Relaxed point defects in La2ZnO4 (P42/ncm)

Each is one defect in a periodic cell, named by the atoms that it adds and removes. Nearby atoms may have rearranged, and its site needn't be the most stable one. Unless it was free, the lattice is the bulk crystal's, which may come from another functional.

La in place of one O atom (La33O63Zn16, charge +5), relaxed in r2SCAN:
112
Lattice="11.1922 0 0 0 11.1922 0 0 0 12.5714" pbc="T T T"
Zn 8.452 2.796 0.094
O 6.981 4.169 0.119
O 4.172 6.979 0.116
Zn 2.799 8.451 0.088
Zn 5.718 0.039 0.247
Zn 5.59 5.588 0.183
Zn 0.04 5.714 0.249
O 9.775 7.017 0.154
O 7.018 9.772 0.154
O 4.203 4.201 0.271
O 9.777 4.263 0.303
Zn 8.391 8.389 0.282
O 4.267 9.775 0.301
O 9.807 9.804 0.412
Zn 11.128 11.125 0.504
La 8.267 0.047 1.826
La 2.893 0.082 1.791
La 5.644 2.805 1.783
La 0.082 2.882 1.792
La 2.81 5.645 1.785
La 8.293 5.635 1.771
La 0.052 8.262 1.828
La 5.634 8.288 1.771
O 2.535 2.533 2.107
O 8.283 2.472 2.24
O 2.48 8.282 2.238
O 5.802 0.343 2.28
O 0.391 0.384 2.317
O 0.349 5.798 2.282
O 5.769 5.763 2.341
O 8.085 8.086 2.351
O 5.239 2.995 4.009
O 2.996 5.235 4.009
O 8.755 5.225 3.991
O 10.929 8.651 4.005
O 5.231 8.753 3.991
O 8.651 10.924 4.005
O 11.069 3.069 4.063
O 3.072 11.064 4.063
La 11.152 11.15 4.539
La 2.83 2.826 4.551
La 8.479 2.855 4.577
La 5.487 5.485 4.615
La 11.136 5.494 4.576
La 8.426 8.424 4.584
La 2.86 8.477 4.576
La 5.495 11.137 4.574
O 6.972 6.97 5.914
O 6.967 1.387 5.99
O 1.389 6.963 5.99
O 1.394 1.391 6.149
Zn 11.184 8.375 6.141
Zn 8.378 11.182 6.14
O 9.795 1.375 6.182
Zn 11.175 2.792 6.246
O 6.99 4.152 6.235
O 4.155 6.987 6.233
O 1.378 9.792 6.182
Zn 2.796 11.173 6.246
Zn 5.571 2.785 6.289
Zn 2.788 5.568 6.292
Zn 8.376 5.559 6.301
O 9.787 6.958 6.264
Zn 5.561 8.373 6.302
O 6.96 9.785 6.262
O 4.164 1.392 6.431
O 1.395 4.16 6.432
O 9.725 9.722 6.446
O 4.164 4.161 6.585
O 9.792 4.161 6.65
O 4.165 9.79 6.651
La 11.07 11.069 7.825
La 5.821 0.07 7.906
La 0.068 5.816 7.908
La 2.715 2.71 8.009
La 8.325 2.723 8.03
La 5.642 5.644 7.989
La 2.725 8.322 8.029
La 8.264 8.261 7.962
O 8.2 0.284 8.507
O 8.016 5.893 8.492
O 5.895 8.015 8.492
O 0.287 8.195 8.508
O 5.88 2.519 8.647
O 2.52 5.876 8.645
O 2.294 0.103 8.865
O 0.106 2.292 8.864
O 10.634 10.63 10.1
O 10.675 5.826 10.205
O 5.83 10.672 10.204
O 8.479 3.342 10.304
O 5.43 5.425 10.332
O 3.341 8.481 10.305
O 8.455 8.453 10.316
O 2.872 2.87 10.394
La 0.989 0.985 10.637
La 10.793 3.638 10.763
La 8.237 5.758 10.807
La 5.758 8.231 10.807
La 10.975 8.324 10.777
La 3.641 10.795 10.764
La 8.328 10.973 10.776
La 5.692 2.955 10.873
La 2.959 5.689 10.871
O 7.163 1.367 12.28
O 10.445 1.59 12.283
O 1.37 7.158 12.281
O 1.593 10.442 12.284
O 4.194 1.347 12.489
Zn 2.868 2.865 12.51
O 1.349 4.189 12.491
O 6.979 6.976 12.475
